Relaxed structures: P4/mmm CoPt(001) on Ibam SiSe2(010)

5 cells of CoPt(001) on 1 of SiSe2(010), with [2-10] along [001]; the film is strained by +0.6% and −2.1% in the plane and +0.8% along its normal. The learned potential PET-MAD placed the film on the substrate, for up to three pairs of terminations. DFT then relaxed up to 6 Å on each side of the interface, with the rest of the substrate held and the rest of the film rigid, and the same atoms of each slab alone.

The interface (20 Co, 20 Pt, 16 Se and 8 Si atoms), relaxed in r2SCAN+rVV10:
64
Lattice="5.8508 0 0 0 6.0077 0 0 0 44.8" pbc="T T F"
Se 2.925 1.771 7.03
Se 5.848 4.267 7.04
Si 1.46 3.014 8.257
Si 4.387 3.014 8.26
Se 0 1.739 9.461
Se 2.922 4.278 9.469
Se 2.925 1.283 11.924
Se 0 4.725 11.924
Si 1.463 0 13.12
Si 4.388 0 13.12
Se 0 1.283 14.316
Se 2.925 4.725 14.316
Se 2.925 1.721 16.744
Se 0 4.287 16.744
Si 1.463 3.004 17.941
Si 4.388 3.004 17.941
Se 0 1.721 19.137
Se 2.925 4.287 19.137
Se 2.868 0.956 21.465
Se 0.069 5.063 21.468
Si 4.394 0.008 22.845
Si 1.469 0.008 23.149
Se 0.025 2.352 23.171
Se 2.912 3.67 23.172
Co 5.596 0.586 24.673
Co 2.019 1.827 24.688
Co 0.92 4.197 24.687
Co 3.192 5.438 24.673
Co 4.394 3.012 24.824
Pt 3.804 1.202 26.542
Pt 4.985 4.822 26.542
Pt 1.469 0.008 26.558
Pt 0.305 2.407 26.61
Pt 2.633 3.617 26.61
Co 5.558 0.603 28.428
Co 2.077 1.803 28.437
Co 4.395 3.012 28.444
Co 0.861 4.221 28.437
Co 3.232 5.42 28.428
Pt 1.469 0.008 30.3
Pt 3.81 1.21 30.3
Pt 0.299 2.411 30.3
Pt 2.639 3.613 30.3
Pt 4.98 4.814 30.3
Co 5.565 0.609 32.171
Co 2.054 1.81 32.171
Co 4.395 3.012 32.171
Co 0.884 4.214 32.171
Co 3.224 5.415 32.171
Pt 1.469 0.008 34.042
Pt 3.81 1.21 34.042
Pt 0.299 2.411 34.042
Pt 2.639 3.613 34.042
Pt 4.98 4.814 34.042
Co 5.565 0.609 35.913
Co 2.054 1.81 35.913
Co 4.395 3.012 35.913
Co 0.884 4.214 35.913
Co 3.224 5.415 35.913
Pt 1.469 0.008 37.785
Pt 3.81 1.21 37.785
Pt 0.299 2.411 37.785
Pt 2.639 3.613 37.785
Pt 4.98 4.814 37.785

The strained slab of P4/mmm CoPt(001) alone (20 Co and 20 Pt atoms), relaxed in r2SCAN+rVV10:
40
Lattice="5.8508 0 0 0 6.0077 0 0 0 26.88" pbc="T T F"
Co 5.566 0.609 6.928
Co 2.055 1.811 6.928
Co 4.396 3.012 6.928
Co 0.885 4.214 6.928
Co 3.225 5.415 6.928
Pt 1.47 0.008 8.764
Pt 3.811 1.21 8.764
Pt 0.3 2.411 8.764
Pt 2.64 3.613 8.764
Pt 4.981 4.814 8.764
Co 5.566 0.609 10.629
Co 2.055 1.811 10.629
Co 4.396 3.012 10.629
Co 0.885 4.214 10.629
Co 3.225 5.415 10.629
Pt 1.47 0.008 12.505
Pt 3.811 1.21 12.505
Pt 0.3 2.411 12.505
Pt 2.64 3.613 12.505
Pt 4.981 4.814 12.505
Co 5.566 0.609 14.376
Co 2.055 1.811 14.376
Co 4.396 3.012 14.376
Co 0.885 4.214 14.376
Co 3.225 5.415 14.376
Pt 1.47 0.008 16.247
Pt 3.811 1.21 16.247
Pt 0.3 2.411 16.247
Pt 2.64 3.613 16.247
Pt 4.981 4.814 16.247
Co 5.566 0.609 18.118
Co 2.055 1.811 18.118
Co 4.396 3.012 18.118
Co 0.885 4.214 18.118
Co 3.225 5.415 18.118
Pt 1.47 0.008 19.989
Pt 3.811 1.21 19.989
Pt 0.3 2.411 19.989
Pt 2.64 3.613 19.989
Pt 4.981 4.814 19.989
